Relaxed point defects in PtGe2 (Pnnm)

Each is one defect in a periodic cell, named by the atoms that it adds and removes. Nearby atoms may have rearranged, and its site needn't be the most stable one. Unless it was free, the lattice is the bulk crystal's, which may come from another functional.

Mg in place of one Ge atom (Ge31MgPt16), relaxed in r2SCAN:
48
Lattice="-5.7629 -6.2267 5.9234 5.7629 -6.2267 5.9234 5.7629 6.2267 5.9234" pbc="T T T"
Ge -0.93 -2.294 2.922
Pt -2.786 -3.066 4.416
Pt 2.838 -3.108 4.405
Ge 1.881 -0.779 4.404
Ge 3.827 0.783 4.418
Pt 0.021 -6.227 5.928
Ge 0.98 -3.906 5.926
Ge -0.935 -2.323 5.927
Ge 4.619 -2.206 5.925
Pt 0.033 -0.003 5.933
Pt 5.752 0.025 5.923
Ge 4.744 3.766 5.926
Pt 5.703 6.091 5.92
Ge -3.816 -7.007 7.382
Ge 1.894 -7.024 7.425
Ge -1.88 -5.403 7.397
Ge 3.824 -5.444 7.386
Pt -2.788 -3.067 7.436
Pt 2.84 -3.11 7.446
Ge 1.887 -0.78 7.447
Ge 3.829 0.784 7.43
Pt 5.769 -6.196 8.781
Ge 6.743 -3.873 8.808
Ge 6.735 2.314 8.843
Ge -0.96 -8.541 8.9
Pt 0.003 -6.223 8.923
Ge 0.973 -3.913 8.932
Ge -0.931 -2.295 8.93
Ge 4.805 -2.314 8.875
Pt 5.766 0.004 8.851
Pt 8.609 -3.126 10.342
Ge 7.655 -0.797 10.35
Ge 1.935 -7.011 10.376
Ge 3.899 -5.436 10.36
Pt 2.921 -3.109 10.383
Ge 1.948 -0.78 10.39
Ge 3.884 0.824 10.378
Ge 9.585 0.783 10.385
Mg 0.998 -10.191 11.849
Ge 1.017 -3.905 11.848
Ge 6.74 -3.914 11.85
Ge 4.824 -2.323 11.85
Ge 1.933 -7.013 13.32
Ge 3.893 -5.436 13.336
Pt 2.919 -3.109 13.314
Pt 8.61 -3.126 13.357
Pt 5.768 -6.196 14.912
Ge 6.743 -3.872 14.89
